Relaxed structures: In0.375Ga0.625As0.875Sb0.125/In0.125Ga0.875As0.625Sb0.375 on InP(001)

Each layer is strained to the substrate's lattice, and an alloy is one quasirandom cell.

A superlattice of the two layers (As39Ga37In11Sb9), relaxed in r2SCAN:
96
Lattice="8.3226 0 0 0 8.3226 0 0 0 35.2044" pbc="T T T"
In 0.02 0.014 0.71
In 0.021 4.152 0.715
In 4.142 0.094 0.786
Ga 4.15 4.082 0.751
As 6.151 4.133 2.196
As 6.261 0.025 2.312
As 2.181 4.133 2.255
As 2.063 0.025 2.378
Ga 6.211 6.21 3.578
Ga 2.1 2.116 3.732
Ga 6.232 2.113 3.655
Ga 2.122 6.207 3.655
As 8.29 6.142 4.934
As 8.288 2.186 5.043
As 4.205 6.238 5.04
As 4.207 2.08 5.115
Ga 4.249 4.194 6.464
Ga 8.221 4.209 6.454
Ga 4.252 8.283 6.473
In 8.241 8.284 6.479
Sb 2.072 4.233 7.942
As 6.234 4.25 7.931
As 6.137 8.224 8.046
Sb 2.188 8.243 8.069
In 6.197 2.111 9.495
Ga 6.199 6.198 9.483
In 2.116 2.123 9.71
Ga 2.112 6.19 9.66
As 8.278 6.233 10.907
As 4.198 6.123 11.033
As 8.259 2.07 11.107
As 4.221 2.192 11.234
Ga 4.193 4.209 12.634
In 8.291 4.207 12.593
In 4.188 8.267 12.601
In 8.289 8.259 12.603
As 2.165 4.191 14.073
As 6.156 4.193 14.14
As 2.081 8.295 14.166
As 6.235 8.292 14.231
Ga 2.105 2.105 15.467
Ga 6.215 2.104 15.515
Ga 2.096 6.216 15.525
Ga 6.224 6.217 15.579
As 0.014 2.112 16.841
As 4.143 2.094 16.911
As 0.015 6.209 16.91
As 4.143 6.225 16.947
Ga 0.013 0.025 18.213
Ga 4.145 0.004 18.275
Ga 0.012 4.131 18.297
Ga 4.144 4.154 18.338
As 2.057 0.013 19.644
As 6.261 0.013 19.587
As 2.06 4.141 19.736
As 6.258 4.139 19.678
Ga 6.25 2.034 21.039
Ga 1.994 6.278 21.049
Ga 6.309 6.276 20.973
Ga 2.072 2.033 21.108
As 8.277 6.34 22.449
As 4.2 1.983 22.457
As 8.287 1.988 22.457
Sb 4.189 6.318 22.515
Ga 8.236 0.007 23.941
In 8.248 4.166 23.942
Ga 4.267 0.114 24.057
In 4.259 4.031 24.083
Sb 2.054 0.048 25.512
As 6.288 0.041 25.504
Sb 2.043 4.129 25.709
As 6.302 4.133 25.695
Ga 6.255 6.289 26.943
Ga 6.347 2.044 27.052
Ga 2.084 6.305 27.116
Ga 1.955 2.029 27.235
As 8.269 2.047 28.638
Sb 4.194 2.053 28.614
Sb 4.211 6.277 28.613
Sb 8.285 6.281 28.62
Ga 8.295 4.065 30.075
Ga 4.191 0.008 30.231
Ga 8.291 0.103 30.16
Ga 4.187 4.16 30.167
As 2.066 0.037 31.543
As 2.051 4.137 31.479
As 6.273 4.137 31.538
As 6.257 0.036 31.608
Ga 1.989 6.228 32.851
Ga 6.336 6.227 32.903
Ga 2.094 2.11 32.95
Ga 6.231 2.111 32.999
As 0.018 2.089 34.311
As 0.019 6.24 34.319
As 4.147 2.174 34.39
Sb 4.145 6.169 34.368
